Relaxed structures from a DFT study of CO adsorbed on bare β-Mo2N(001)

They can include metastable forms and reference structures, such as a clean host or a free molecule. Learned potentials proposed many of the starting structures, and made any amorphous part.

A slab (CMo64N32O), relaxed in r2SCAN+rVV10 with the first 48 atoms held:
98
Lattice="12.0144 0 0 0 12.0144 0 0 0 23" pbc="T T F"
Mo 3.004 0 5
Mo 9.011 0 5
Mo 0 3.004 5
Mo 6.007 3.004 5
Mo 3.004 6.007 5
Mo 9.011 6.007 5
Mo 0 9.011 5
Mo 6.007 9.011 5
N 4.505 1.502 5.111
N 10.513 1.502 5.111
N 1.502 4.505 5.111
N 7.509 4.505 5.111
N 4.505 7.509 5.111
N 10.513 7.509 5.111
N 1.502 10.513 5.111
N 7.509 10.513 5.111
Mo 0 0 5.221
Mo 6.007 0 5.221
Mo 3.004 3.004 5.221
Mo 9.011 3.004 5.221
Mo 0 6.007 5.221
Mo 6.007 6.007 5.221
Mo 3.004 9.011 5.221
Mo 9.011 9.011 5.221
Mo 1.502 1.502 6.975
Mo 7.509 1.502 6.975
Mo 4.505 4.505 6.975
Mo 10.513 4.505 6.975
Mo 1.502 7.509 6.975
Mo 7.509 7.509 6.975
Mo 4.505 10.513 6.975
Mo 10.513 10.513 6.975
N 3.004 0 7.085
N 9.011 0 7.085
N 0 3.004 7.085
N 6.007 3.004 7.085
N 3.004 6.007 7.085
N 9.011 6.007 7.085
N 0 9.011 7.085
N 6.007 9.011 7.085
Mo 4.505 1.502 7.196
Mo 10.513 1.502 7.196
Mo 1.502 4.505 7.196
Mo 7.509 4.505 7.196
Mo 4.505 7.509 7.196
Mo 10.513 7.509 7.196
Mo 1.502 10.513 7.196
Mo 7.509 10.513 7.196
N 1.494 1.515 9.072
N 7.501 1.497 9.077
N 4.501 4.498 9.077
N 10.503 4.517 9.075
N 1.507 7.519 9.076
N 7.52 7.499 9.075
N 4.518 10.505 9.072
N 10.522 10.518 9.076
Mo 0.004 0.008 9.187
Mo 3.005 0.001 9.231
Mo 2.998 2.995 9.186
Mo 8.994 3.005 9.182
Mo 6.008 5.99 9.182
Mo 12.013 6.024 9.182
Mo 3.011 9.015 9.187
Mo 9.028 9.01 9.182
Mo 5.998 12.009 9.186
Mo 9.016 0.004 9.308
Mo 6.041 3.037 9.302
Mo 11.99 3.02 9.29
Mo 3.007 6.012 9.308
Mo 9.006 6.003 9.312
Mo 6.024 8.987 9.29
Mo 11.983 8.979 9.3
Mo 10.528 1.5 10.98
Mo 1.492 4.509 10.972
Mo 7.497 4.493 10.98
Mo 4.504 7.525 10.979
Mo 10.518 7.514 10.968
Mo 7.512 10.503 10.972
Mo 1.611 1.431 11.072
Mo 4.419 1.416 11.066
Mo 7.529 1.522 11.066
Mo 4.526 4.526 11.066
Mo 10.531 4.477 11.059
Mo 1.473 7.468 11.066
Mo 7.48 7.528 11.059
Mo 10.472 10.484 11.066
Mo 1.554 10.565 11.063
Mo 4.435 10.622 11.072
N 11.958 0 11.329
N 3.001 3.066 11.335
N 3.004 8.955 11.329
N 6.07 12.011 11.335
N 9.016 3.017 11.378
N 6.021 6.013 11.378
N 11.987 5.998 11.381
N 9.001 8.984 11.381
C 2.934 11.945 12.029
O 2.418 11.428 13.075

A slab (CMo64N32O), relaxed in r2SCAN+rVV10 with the first 48 atoms held:
98
Lattice="12.0144 0 0 0 12.0144 0 0 0 23" pbc="T T F"
Mo 3.004 0 5
Mo 9.011 0 5
Mo 0 3.004 5
Mo 6.007 3.004 5
Mo 3.004 6.007 5
Mo 9.011 6.007 5
Mo 0 9.011 5
Mo 6.007 9.011 5
N 4.505 1.502 5.111
N 10.513 1.502 5.111
N 1.502 4.505 5.111
N 7.509 4.505 5.111
N 4.505 7.509 5.111
N 10.513 7.509 5.111
N 1.502 10.513 5.111
N 7.509 10.513 5.111
Mo 0 0 5.221
Mo 6.007 0 5.221
Mo 3.004 3.004 5.221
Mo 9.011 3.004 5.221
Mo 0 6.007 5.221
Mo 6.007 6.007 5.221
Mo 3.004 9.011 5.221
Mo 9.011 9.011 5.221
Mo 1.502 1.502 6.975
Mo 7.509 1.502 6.975
Mo 4.505 4.505 6.975
Mo 10.513 4.505 6.975
Mo 1.502 7.509 6.975
Mo 7.509 7.509 6.975
Mo 4.505 10.513 6.975
Mo 10.513 10.513 6.975
N 3.004 0 7.085
N 9.011 0 7.085
N 0 3.004 7.085
N 6.007 3.004 7.085
N 3.004 6.007 7.085
N 9.011 6.007 7.085
N 0 9.011 7.085
N 6.007 9.011 7.085
Mo 4.505 1.502 7.196
Mo 10.513 1.502 7.196
Mo 1.502 4.505 7.196
Mo 7.509 4.505 7.196
Mo 4.505 7.509 7.196
Mo 10.513 7.509 7.196
Mo 1.502 10.513 7.196
Mo 7.509 10.513 7.196
N 7.509 7.509 9.024
N 1.502 1.502 9.091
N 7.509 1.502 9.08
N 4.513 4.513 9.078
N 10.512 4.506 9.077
N 1.502 7.509 9.08
N 4.506 10.512 9.077
N 10.505 10.505 9.078
Mo 6.01 -0.001 9.189
Mo 3.011 3.011 9.192
Mo 9.008 3.005 9.189
Mo -0.001 6.01 9.189
Mo 6.033 6.032 9.169
Mo 3.005 9.008 9.189
Mo 8.986 8.985 9.169
Mo 12.007 12.007 9.192
Mo 3.004 0 9.309
Mo 0 3.004 9.309
Mo 6.009 3.005 9.307
Mo 3.006 6.009 9.307
Mo 9.012 6.006 9.317
Mo 6.006 9.012 9.318
Mo 12.013 9.009 9.307
Mo 9.009 12.013 9.307
Mo 4.505 1.497 10.966
Mo 10.513 1.506 10.966
Mo 1.497 4.505 10.966
Mo 7.503 4.502 10.978
Mo 4.502 7.503 10.978
Mo 10.516 7.515 10.978
Mo 1.506 10.513 10.966
Mo 7.515 10.516 10.978
Mo 1.502 1.502 11.078
Mo 7.509 1.502 11.067
Mo 4.457 4.457 11.066
Mo 10.505 4.513 11.062
Mo 1.502 7.509 11.067
Mo 4.514 10.505 11.062
Mo 10.561 10.561 11.066
Mo 7.511 7.508 11.172
N 5.96 5.96 11.284
N 9.058 9.059 11.284
N 0.021 0.021 11.391
N 6.005 0 11.369
N 2.983 2.983 11.391
N 9.013 3.003 11.369
N 0 6.005 11.369
N 3.003 9.013 11.369
C 7.517 7.5 13.201
O 7.521 7.495 14.352

A slab (CMo64N32O), relaxed in rev-vdW-DF2 with the first 48 atoms held:
98
Lattice="12.0456 0 0 0 12.0456 0 0 0 23.0598" pbc="T T F"
Mo 3.012 0 5.013
Mo 9.034 0 5.013
Mo 0 3.012 5.013
Mo 6.023 3.012 5.013
Mo 3.012 6.023 5.013
Mo 9.034 6.023 5.013
Mo 0 9.034 5.013
Mo 6.023 9.034 5.013
N 4.517 1.506 5.124
N 10.54 1.506 5.124
N 1.506 4.517 5.124
N 7.529 4.517 5.124
N 4.517 7.529 5.124
N 10.54 7.529 5.124
N 1.506 10.54 5.124
N 7.529 10.54 5.124
Mo 0 0 5.235
Mo 6.023 0 5.235
Mo 3.012 3.012 5.235
Mo 9.034 3.012 5.235
Mo 0 6.023 5.235
Mo 6.023 6.023 5.235
Mo 3.012 9.034 5.235
Mo 9.034 9.034 5.235
Mo 1.506 1.506 6.993
Mo 7.529 1.506 6.993
Mo 4.517 4.517 6.993
Mo 10.54 4.517 6.993
Mo 1.506 7.529 6.993
Mo 7.529 7.529 6.993
Mo 4.517 10.54 6.993
Mo 10.54 10.54 6.993
N 3.012 0 7.103
N 9.034 0 7.103
N 0 3.012 7.103
N 6.023 3.012 7.103
N 3.012 6.023 7.103
N 9.034 6.023 7.103
N 0 9.034 7.103
N 6.023 9.034 7.103
Mo 4.517 1.506 7.215
Mo 10.54 1.506 7.215
Mo 1.506 4.517 7.215
Mo 7.529 4.517 7.215
Mo 4.517 7.529 7.215
Mo 10.54 7.529 7.215
Mo 1.506 10.54 7.215
Mo 7.529 10.54 7.215
N 1.499 1.5 9.103
N 7.52 1.515 9.064
N 4.516 4.518 9.107
N 10.534 4.511 9.105
N 1.517 7.517 9.101
N 7.534 7.535 9.103
N 4.524 10.546 9.105
N 10.55 10.53 9.122
Mo 6.038 0.008 9.207
Mo 3.005 3.009 9.209
Mo 9.026 2.997 9.206
Mo 0.002 6.006 9.206
Mo 6.025 6.029 9.209
Mo 3.028 9.033 9.206
Mo 9.057 9.039 9.217
Mo 12.041 12.023 9.217
Mo 9.022 0.012 9.252
Mo 0.02 3.028 9.319
Mo 6.023 3.011 9.33
Mo 3.015 6.019 9.329
Mo 9.038 6.026 9.328
Mo 0.014 9.021 9.311
Mo 6.006 9.014 9.319
Mo 3.008 12.042 9.328
Mo 4.516 1.506 11.016
Mo 1.505 4.509 11.008
Mo 7.528 4.518 11.016
Mo 4.526 7.529 11.008
Mo 10.545 7.531 11.017
Mo 1.503 10.535 11.017
Mo 7.613 1.42 11.141
Mo 1.541 1.531 11.099
Mo 10.52 1.485 11.061
Mo 4.537 4.497 11.097
Mo 10.577 4.546 11.1
Mo 1.49 7.545 11.092
Mo 7.503 7.493 11.098
Mo 4.488 10.503 11.1
Mo 7.549 10.56 11.061
Mo 10.414 10.666 11.139
N 9.04 3.056 11.344
N 5.978 12.039 11.345
N 0.063 0.001 11.358
N 3.022 3.029 11.398
N 0.025 6.027 11.399
N 6.005 6.012 11.398
N 3.007 9.01 11.399
N 9.033 8.971 11.358
C 9.023 0.011 12.024
O 8.518 0.516 13.085

A slab (CMo64N32O), relaxed in vdW-DF2 with the first 48 atoms held:
98
Lattice="12.3616 0 0 0 12.3616 0 0 0 23.6647" pbc="T T F"
Mo 3.091 0 5.145
Mo 9.271 0 5.145
Mo 0 3.091 5.145
Mo 6.181 3.091 5.145
Mo 3.091 6.181 5.145
Mo 9.271 6.181 5.145
Mo 0 9.271 5.145
Mo 6.181 9.271 5.145
N 4.635 1.545 5.259
N 10.817 1.545 5.259
N 1.545 4.635 5.259
N 7.726 4.635 5.259
N 4.635 7.726 5.259
N 10.817 7.726 5.259
N 1.545 10.817 5.259
N 7.726 10.817 5.259
Mo 0 0 5.372
Mo 6.181 0 5.372
Mo 3.091 3.091 5.372
Mo 9.271 3.091 5.372
Mo 0 6.181 5.372
Mo 6.181 6.181 5.372
Mo 3.091 9.271 5.372
Mo 9.271 9.271 5.372
Mo 1.545 1.545 7.177
Mo 7.726 1.545 7.177
Mo 4.635 4.635 7.177
Mo 10.817 4.635 7.177
Mo 1.545 7.726 7.177
Mo 7.726 7.726 7.177
Mo 4.635 10.817 7.177
Mo 10.817 10.817 7.177
N 3.091 0 7.29
N 9.271 0 7.29
N 0 3.091 7.29
N 6.181 3.091 7.29
N 3.091 6.181 7.29
N 9.271 6.181 7.29
N 0 9.271 7.29
N 6.181 9.271 7.29
Mo 4.635 1.545 7.404
Mo 10.817 1.545 7.404
Mo 1.545 4.635 7.404
Mo 7.726 4.635 7.404
Mo 4.635 7.726 7.404
Mo 10.817 7.726 7.404
Mo 1.545 10.817 7.404
Mo 7.726 10.817 7.404
N 7.713 1.559 9.314
N 1.536 1.536 9.357
N 4.634 4.637 9.364
N 10.805 4.623 9.359
N 1.556 7.714 9.359
N 7.735 7.736 9.357
N 4.648 10.827 9.36
N 10.833 10.8 9.37
Mo 6.203 0.013 9.459
Mo 9.261 0.01 9.505
Mo 3.081 3.084 9.463
Mo 9.259 3.069 9.457
Mo -0.001 6.159 9.459
Mo 6.188 6.191 9.463
Mo 3.112 9.272 9.459
Mo 9.299 9.284 9.467
Mo 12.35 12.334 9.467
Mo 0.035 3.122 9.608
Mo 6.174 3.097 9.622
Mo 3.094 6.178 9.621
Mo 9.277 6.186 9.618
Mo 6.149 9.236 9.608
Mo 0.014 9.257 9.605
Mo 3.085 12.355 9.618
Mo 4.643 1.537 11.325
Mo 1.547 4.629 11.317
Mo 7.734 4.628 11.325
Mo 4.642 7.725 11.317
Mo 10.811 7.736 11.326
Mo 1.536 10.822 11.326
Mo 7.847 1.421 11.443
Mo 10.799 1.528 11.363
Mo 1.599 1.593 11.407
Mo 4.665 4.607 11.408
Mo 10.88 4.685 11.408
Mo 7.679 7.672 11.407
Mo 1.52 7.752 11.404
Mo 4.587 10.754 11.409
Mo 7.743 10.833 11.363
Mo 10.66 10.972 11.453
N 0.076 0.008 11.648
N 9.284 3.143 11.637
N 9.263 9.195 11.65
N 6.127 12.348 11.64
N 3.111 3.118 11.716
N 0.036 6.195 11.716
N 6.154 6.161 11.716
N 3.076 9.236 11.716
C 9.263 0.007 12.45
O 8.8 0.472 13.528

A slab (CMo64N32O), relaxed in RPBE with the first 48 atoms held:
98
Lattice="12.137 0 0 0 12.137 0 0 0 23.2346" pbc="T T F"
Mo 3.035 0 5.051
Mo 9.103 0 5.051
Mo 0 3.035 5.051
Mo 6.068 3.035 5.051
Mo 3.035 6.068 5.051
Mo 9.103 6.068 5.051
Mo 0 9.103 5.051
Mo 6.068 9.103 5.051
N 4.551 1.517 5.163
N 10.62 1.517 5.163
N 1.517 4.551 5.163
N 7.586 4.551 5.163
N 4.551 7.586 5.163
N 10.62 7.586 5.163
N 1.517 10.62 5.163
N 7.586 10.62 5.163
Mo 0 0 5.274
Mo 6.068 0 5.274
Mo 3.035 3.035 5.274
Mo 9.103 3.035 5.274
Mo 0 6.068 5.274
Mo 6.068 6.068 5.274
Mo 3.035 9.103 5.274
Mo 9.103 9.103 5.274
Mo 1.517 1.517 7.046
Mo 7.586 1.517 7.046
Mo 4.551 4.551 7.046
Mo 10.62 4.551 7.046
Mo 1.517 7.586 7.046
Mo 7.586 7.586 7.046
Mo 4.551 10.62 7.046
Mo 10.62 10.62 7.046
N 3.035 0 7.157
N 9.103 0 7.157
N 0 3.035 7.157
N 6.068 3.035 7.157
N 3.035 6.068 7.157
N 9.103 6.068 7.157
N 0 9.103 7.157
N 6.068 9.103 7.157
Mo 4.551 1.517 7.269
Mo 10.62 1.517 7.269
Mo 1.517 4.551 7.269
Mo 7.586 4.551 7.269
Mo 4.551 7.586 7.269
Mo 10.62 7.586 7.269
Mo 1.517 10.62 7.269
Mo 7.586 10.62 7.269
N 7.577 1.526 9.145
N 1.512 1.511 9.176
N 10.614 4.543 9.177
N 4.549 4.554 9.179
N 1.528 7.575 9.175
N 7.591 7.591 9.176
N 4.56 10.626 9.177
N 10.629 10.611 9.2
Mo 6.083 0.011 9.297
Mo 9.091 0.011 9.322
Mo 3.026 3.032 9.295
Mo 9.092 3.02 9.297
Mo 0.002 6.05 9.291
Mo 6.071 6.077 9.295
Mo 3.053 9.101 9.291
Mo 9.128 9.106 9.311
Mo 12.134 12.112 9.311
Mo 6.064 3.039 9.404
Mo 0.027 3.056 9.393
Mo 3.037 6.066 9.404
Mo 9.108 6.072 9.402
Mo 0.013 9.09 9.384
Mo 6.046 9.076 9.393
Mo 3.03 12.132 9.403
Mo 4.554 1.517 11.1
Mo 10.59 1.488 11.15
Mo 1.516 4.542 11.091
Mo 7.585 4.549 11.099
Mo 4.561 7.587 11.091
Mo 10.622 7.59 11.1
Mo 1.513 10.618 11.1
Mo 7.615 10.65 11.149
Mo 7.689 1.414 11.219
Mo 1.553 1.544 11.178
Mo 4.575 4.528 11.174
Mo 10.661 4.586 11.177
Mo 7.559 7.549 11.178
Mo 1.499 7.604 11.17
Mo 4.517 10.579 11.177
Mo 10.486 10.753 11.222
N 9.111 3.084 11.45
N 0.068 0.002 11.471
N 3.046 3.052 11.504
N 0.027 6.075 11.505
N 6.051 6.057 11.504
N 9.101 9.034 11.471
N 3.028 9.077 11.505
N 6.019 12.129 11.451
C 9.088 0.015 12.151
O 8.659 0.445 13.273
